Relaxed structures from a DFT study of the etch step (*Ge)GeH3 + H(g) → *Ge• + GeH4(g) (H• breaking the last Ge-Ge back bond; once the site has reacted with 2 H2) on Si0.5Ge0.5(100)-(2×1), with one H on each dimer atom

They can include metastable forms and reference structures, such as a clean host or a free molecule. Learned potentials proposed many of the starting structures, and made any amorphous part.

A slab (Ge28H28Si28), relaxed in r2SCAN+rVV10 with the first 32 atoms held:
84
Lattice="11.0667 0 0 0 11.0667 0 0 0 25" pbc="T T F"
H 3.598 0.842 6.015
H 9.121 0.841 6.005
H 4.704 1.916 6.021
H 10.257 1.954 6.036
H 0.807 3.582 6.037
H 6.372 3.599 6.016
H 1.93 4.685 6.029
H 7.483 4.721 6.046
H 9.133 6.326 6.044
H 3.584 6.371 6
H 4.724 7.489 6.036
H 10.237 7.505 6.044
H 0.831 9.102 6.049
H 6.342 9.119 6.042
H 1.928 10.234 6.016
H 7.467 10.225 6.018
Ge 2.767 0 6.959
Ge 8.3 0 6.959
Si 0 2.767 6.959
Ge 5.533 2.767 6.959
Ge 2.767 5.533 6.959
Si 8.3 5.533 6.959
Si 0 8.3 6.959
Si 5.533 8.3 6.959
Si 1.383 1.383 8.343
Ge 6.917 1.383 8.343
Si 4.15 4.15 8.343
Ge 9.683 4.15 8.343
Si 1.383 6.917 8.343
Si 6.917 6.917 8.343
Ge 4.15 9.683 8.343
Ge 9.683 9.683 8.343
Si 5.543 0 9.719
Si 2.759 2.793 9.694
Si 0.043 5.513 9.7
Ge 5.527 5.528 9.725
Ge 2.752 8.279 9.738
Si 8.26 8.299 9.669
Ge 11.054 0.05 9.757
Ge 8.331 2.739 9.788
Ge 9.661 6.916 10.983
Si 1.398 9.715 11.041
Ge 4.19 1.424 11.074
Si 1.364 4.112 11.106
Si 6.946 4.172 11.065
Ge 6.897 9.656 11.119
Si 9.695 1.387 11.235
Ge 4.15 6.911 11.219
Si 2.76 0.006 12.348
Si 8.251 5.58 12.35
Ge 11.063 8.327 12.351
Ge 5.646 2.83 12.514
Si 0.036 2.762 12.555
Ge 2.706 5.464 12.592
Si 5.529 8.329 12.599
Ge 8.313 11.006 12.605
Si 1.44 1.286 13.821
Ge 9.667 4.297 13.766
Si 6.959 6.89 13.828
Si 4.027 9.736 13.802
Ge 1.267 6.958 13.909
Si 9.78 9.599 13.894
Ge 6.848 1.293 14.028
Ge 4.193 4.104 13.981
H 8.625 3.518 14.573
Si 4.912 0.388 15.09
Ge 3.237 2.169 15.145
Si 10.504 6.058 15.13
Ge 8.786 7.796 15.115
Ge 2.242 8.835 15.1
Si 0.51 10.569 15.062
Si 5.607 5.57 15.232
H 9.688 1.754 15.754
Ge 8.192 1.63 16.038
H 4.776 6.487 16.065
H 6.459 4.767 16.154
H 10.847 5.633 16.518
H 8.369 8.178 16.543
H 2.662 8.506 16.541
H 0.188 10.945 16.468
H 5.234 11.04 16.487
H 2.811 2.486 16.587
H 7.977 0.321 16.812
H 7.745 2.796 16.916

A slab (Ge28H28Si28), relaxed in r2SCAN+rVV10 with the first 32 atoms held:
84
Lattice="11.0667 0 0 0 11.0667 0 0 0 25" pbc="T T F"
H 3.598 0.842 6.015
H 9.121 0.841 6.005
H 4.704 1.916 6.021
H 10.257 1.954 6.036
H 0.807 3.582 6.037
H 6.372 3.599 6.016
H 1.93 4.685 6.029
H 7.483 4.721 6.046
H 9.133 6.326 6.044
H 3.584 6.371 6
H 4.724 7.489 6.036
H 10.237 7.505 6.044
H 0.831 9.102 6.049
H 6.342 9.119 6.042
H 1.928 10.234 6.016
H 7.467 10.225 6.018
Ge 2.767 0 6.959
Ge 8.3 0 6.959
Si 0 2.767 6.959
Ge 5.533 2.767 6.959
Ge 2.767 5.533 6.959
Si 8.3 5.533 6.959
Si 0 8.3 6.959
Si 5.533 8.3 6.959
Si 1.383 1.383 8.343
Ge 6.917 1.383 8.343
Si 4.15 4.15 8.343
Ge 9.683 4.15 8.343
Si 1.383 6.917 8.343
Si 6.917 6.917 8.343
Ge 4.15 9.683 8.343
Ge 9.683 9.683 8.343
Si 2.731 2.805 9.654
Si 0.031 5.519 9.709
Ge 5.537 5.54 9.723
Ge 2.753 8.279 9.738
Si 8.269 8.272 9.709
Si 5.549 11.056 9.712
Ge 11.059 0.056 9.757
Ge 8.333 2.742 9.788
Ge 4.106 1.391 10.982
Si 1.383 9.702 11.039
Si 1.385 4.136 11.085
Si 6.925 4.154 11.064
Ge 9.627 6.833 11.072
Ge 6.924 9.68 11.145
Si 9.727 1.42 11.235
Ge 4.17 6.93 11.218
Si 2.764 11.05 12.343
Ge 5.501 2.808 12.359
Ge 11.036 8.336 12.351
Si 0.093 2.791 12.543
Si 8.225 5.44 12.494
Ge 8.345 0.004 12.623
Ge 2.712 5.497 12.578
Si 5.559 8.334 12.612
Si 1.467 1.29 13.804
Si 4.09 9.781 13.817
Ge 6.75 1.397 13.855
Ge 4.184 4.102 13.936
Ge 9.764 4.211 13.927
Si 6.957 6.874 13.872
Ge 1.32 7.031 13.887
Si 9.784 9.628 13.91
H 7.429 2.451 14.734
Si 4.967 0.457 15.101
Ge 3.244 2.188 15.141
Si 10.582 6.126 15.105
Ge 8.807 7.804 15.115
Ge 2.292 8.888 15.101
Si 0.533 10.59 15.061
Si 5.585 5.54 15.236
H 9.314 1.343 15.668
Ge 9.506 2.837 15.929
H 4.714 6.412 16.076
H 6.428 4.72 16.152
H 5.355 0.046 16.481
H 10.92 5.754 16.511
H 2.687 8.53 16.541
H 0.226 10.982 16.466
H 2.806 2.521 16.575
H 10.878 3.012 16.6
H 8.411 8.167 16.554
H 8.427 3.334 16.888

A slab (Ge28H28Si28), relaxed in r2SCAN+rVV10 with the first 32 atoms held:
84
Lattice="11.0667 0 0 0 11.0667 0 0 0 25" pbc="T T F"
H 3.598 0.842 6.015
H 9.121 0.841 6.005
H 4.704 1.916 6.021
H 10.257 1.954 6.036
H 0.807 3.582 6.037
H 6.372 3.599 6.016
H 1.93 4.685 6.029
H 7.483 4.721 6.046
H 9.133 6.326 6.044
H 3.584 6.371 6
H 4.724 7.489 6.036
H 10.237 7.505 6.044
H 0.831 9.102 6.049
H 6.342 9.119 6.042
H 1.928 10.234 6.016
H 7.467 10.225 6.018
Ge 2.767 0 6.959
Ge 8.3 0 6.959
Si 0 2.767 6.959
Ge 5.533 2.767 6.959
Ge 2.767 5.533 6.959
Si 8.3 5.533 6.959
Si 0 8.3 6.959
Si 5.533 8.3 6.959
Si 1.383 1.383 8.343
Ge 6.917 1.383 8.343
Si 4.15 4.15 8.343
Ge 9.683 4.15 8.343
Si 1.383 6.917 8.343
Si 6.917 6.917 8.343
Ge 4.15 9.683 8.343
Ge 9.683 9.683 8.343
Si 5.543 0 9.719
Si 2.759 2.793 9.694
Si 0.042 5.513 9.7
Ge 5.527 5.529 9.724
Ge 2.752 8.278 9.738
Si 8.26 8.299 9.669
Ge 11.054 0.05 9.757
Ge 8.331 2.739 9.788
Ge 9.66 6.915 10.983
Si 1.397 9.715 11.04
Ge 4.189 1.424 11.073
Si 1.363 4.112 11.106
Si 6.945 4.172 11.064
Ge 6.897 9.655 11.118
Si 9.694 1.387 11.235
Ge 4.15 6.911 11.219
Si 2.76 0.006 12.347
Si 8.25 5.578 12.351
Ge 11.063 8.327 12.351
Ge 5.645 2.83 12.513
Si 0.035 2.762 12.555
Ge 2.705 5.465 12.591
Si 5.528 8.33 12.598
Ge 8.314 11.005 12.604
Si 1.44 1.286 13.82
Ge 9.667 4.297 13.768
Si 6.958 6.89 13.828
Si 4.027 9.736 13.802
Ge 1.268 6.96 13.909
Si 9.781 9.599 13.894
Ge 6.848 1.293 14.026
Ge 4.193 4.105 13.981
H 8.628 3.518 14.58
Si 4.912 0.389 15.089
Ge 3.236 2.169 15.144
Si 10.504 6.059 15.129
Ge 8.786 7.796 15.114
Ge 2.242 8.836 15.1
Si 0.51 10.569 15.061
Si 5.609 5.568 15.232
H 9.685 1.759 15.767
Ge 8.187 1.624 16.041
H 6.464 4.761 16.147
H 4.78 6.482 16.071
H 10.846 5.636 16.518
H 8.37 8.179 16.542
H 2.661 8.508 16.541
H 0.187 10.946 16.467
H 5.234 11.041 16.486
H 2.811 2.485 16.587
H 7.974 0.307 16.801
H 7.728 2.779 16.927

A slab (Ge28H29Si28, net moment 1 μB), relaxed in r2SCAN+rVV10 with the first 32 atoms held:
85
Lattice="11.0667 0 0 0 11.0667 0 0 0 25" pbc="T T F"
H 3.598 0.842 6.015
H 9.121 0.841 6.005
H 4.704 1.916 6.021
H 10.257 1.954 6.036
H 0.807 3.582 6.037
H 6.372 3.599 6.016
H 1.93 4.685 6.029
H 7.483 4.721 6.046
H 9.133 6.326 6.044
H 3.584 6.371 6
H 4.724 7.489 6.036
H 10.237 7.505 6.044
H 0.831 9.102 6.049
H 6.342 9.119 6.042
H 1.928 10.234 6.016
H 7.467 10.225 6.018
Ge 2.767 0 6.959
Ge 8.3 0 6.959
Si 0 2.767 6.959
Ge 5.533 2.767 6.959
Ge 2.767 5.533 6.959
Si 8.3 5.533 6.959
Si 0 8.3 6.959
Si 5.533 8.3 6.959
Si 1.383 1.383 8.343
Ge 6.917 1.383 8.343
Si 4.15 4.15 8.343
Ge 9.683 4.15 8.343
Si 1.383 6.917 8.343
Si 6.917 6.917 8.343
Ge 4.15 9.683 8.343
Ge 9.683 9.683 8.343
Si 2.737 2.803 9.673
Si 0.038 5.516 9.704
Ge 5.529 5.537 9.721
Ge 2.754 8.279 9.74
Si 8.264 8.29 9.687
Si 5.547 11.062 9.717
Ge 11.064 0.045 9.759
Ge 8.335 2.738 9.788
Ge 4.141 1.407 11.018
Ge 9.646 6.882 11.017
Si 1.368 4.125 11.104
Si 6.931 4.163 11.053
Si 1.397 9.703 11.054
Ge 6.909 9.671 11.14
Si 9.717 1.394 11.231
Ge 4.159 6.923 11.224
Ge 5.583 2.806 12.426
Si 8.243 5.516 12.397
Ge 11.05 8.323 12.361
Si 2.773 11.062 12.354
Si 0.06 2.766 12.554
Ge 2.709 5.479 12.59
Si 5.546 8.335 12.615
Ge 8.341 11.046 12.632
Si 1.463 1.288 13.82
Ge 9.665 4.219 13.83
Si 6.964 6.876 13.843
Si 4.081 9.777 13.827
Ge 4.198 4.099 13.947
Ge 1.273 6.967 13.914
Si 9.785 9.605 13.914
Ge 6.846 1.406 13.952
H 8.736 3.307 14.668
Si 4.982 0.459 15.12
Ge 3.253 2.185 15.148
Si 10.512 6.038 15.14
Ge 8.796 7.784 15.122
Ge 2.27 8.853 15.104
Si 0.527 10.577 15.062
Si 5.644 5.506 15.225
H 6.532 4.647 16.063
H 4.841 6.364 16.143
H 8.405 0.123 16.433
H 5.312 0.025 16.509
H 10.864 5.652 16.537
H 0.217 10.965 16.469
H 2.815 2.523 16.582
H 8.379 8.154 16.554
H 2.666 8.518 16.551
H 9.742 2.189 16.775
Ge 8.658 1.301 17.367
H 7.372 2.1 17.528
H 9.118 0.777 18.721

A slab (Ge27H25Si28, net moment 1 μB), relaxed in r2SCAN+rVV10 with the first 32 atoms held:
80
Lattice="11.0667 0 0 0 11.0667 0 0 0 25" pbc="T T F"
H 3.598 0.842 6.015
H 9.121 0.841 6.005
H 4.704 1.916 6.021
H 10.257 1.954 6.036
H 0.807 3.582 6.037
H 6.372 3.599 6.016
H 1.93 4.685 6.029
H 7.483 4.721 6.046
H 9.133 6.326 6.044
H 3.584 6.371 6
H 4.724 7.489 6.036
H 10.237 7.505 6.044
H 0.831 9.102 6.049
H 6.342 9.119 6.042
H 1.928 10.234 6.016
H 7.467 10.225 6.018
Ge 2.767 0 6.959
Ge 8.3 0 6.959
Si 0 2.767 6.959
Ge 5.533 2.767 6.959
Ge 2.767 5.533 6.959
Si 8.3 5.533 6.959
Si 0 8.3 6.959
Si 5.533 8.3 6.959
Si 1.383 1.383 8.343
Ge 6.917 1.383 8.343
Si 4.15 4.15 8.343
Ge 9.683 4.15 8.343
Si 1.383 6.917 8.343
Si 6.917 6.917 8.343
Ge 4.15 9.683 8.343
Ge 9.683 9.683 8.343
Si 2.738 2.804 9.674
Si 0.037 5.517 9.703
Ge 5.529 5.537 9.722
Ge 2.754 8.279 9.739
Si 8.265 8.288 9.689
Si 5.547 11.062 9.716
Ge 11.064 0.046 9.758
Ge 8.334 2.739 9.787
Ge 4.142 1.407 11.02
Ge 9.644 6.877 11.021
Si 1.369 4.128 11.103
Si 6.931 4.162 11.055
Si 1.397 9.703 11.051
Ge 6.906 9.669 11.138
Si 9.717 1.396 11.229
Ge 4.158 6.924 11.223
Ge 5.585 2.805 12.431
Si 8.241 5.51 12.405
Ge 11.052 8.321 12.357
Si 2.773 11.062 12.353
Si 0.06 2.769 12.551
Ge 2.708 5.483 12.591
Si 5.542 8.335 12.617
Ge 8.339 11.045 12.623
Si 1.461 1.29 13.813
Ge 9.669 4.216 13.839
Si 6.961 6.876 13.844
Si 4.076 9.778 13.831
Ge 4.196 4.101 13.947
Ge 1.275 6.975 13.917
Si 9.783 9.604 13.902
Ge 6.846 1.396 13.953
H 8.767 3.297 14.7
Si 4.978 0.461 15.123
Ge 3.249 2.188 15.145
Si 10.514 6.045 15.139
Ge 8.795 7.787 15.117
Ge 2.258 8.868 15.112
Si 0.51 10.591 15.059
Si 5.637 5.512 15.228
H 6.52 4.656 16.072
H 4.828 6.372 16.139
H 5.301 0.028 16.514
H 10.863 5.662 16.537
H 8.38 8.162 16.547
H 0.166 11.001 16.453
H 2.811 2.526 16.578
H 2.655 8.531 16.558
